Relaxed structures: Cu6Sn5 with Ni on 4 of 12 Cu sites

The cell and atoms relaxed within their starting symmetry. The learned potential PET-MAD chose the sites of any additives.

The crystal (Cu8Ni4Sn10), relaxed in r2SCAN:
{"group": "Cc", "cell": {"a": 10.945, "b": 7.194, "c": 9.637, "beta": 99.39}, "sites": [["Cu", "4a", 0.0033, 0.0031, 0.001], ["Cu", "4a", 0.0966, 0.4871, 0.201], ["Cu", "4a", 0.1956, 0.0088, 0.8918], ["Cu", "4a", 0.4005, 0.0163, 0.8033], ["Ni", "4a", 0.0046, 0.165, 0.2529], ["Ni", "4a", 0.3034, 0.4996, 0.1026], ["Sn", "4a", 0.1109, 0.3377, 0.4676], ["Sn", "4a", 0.2113, 0.1703, 0.1446], ["Sn", "4a", 0.2937, 0.3492, 0.8531], ["Sn", "4a", 0.3876, 0.1698, 0.5375], ["Sn", "4a", 0.4924, 0.3119, 0.2444]]}
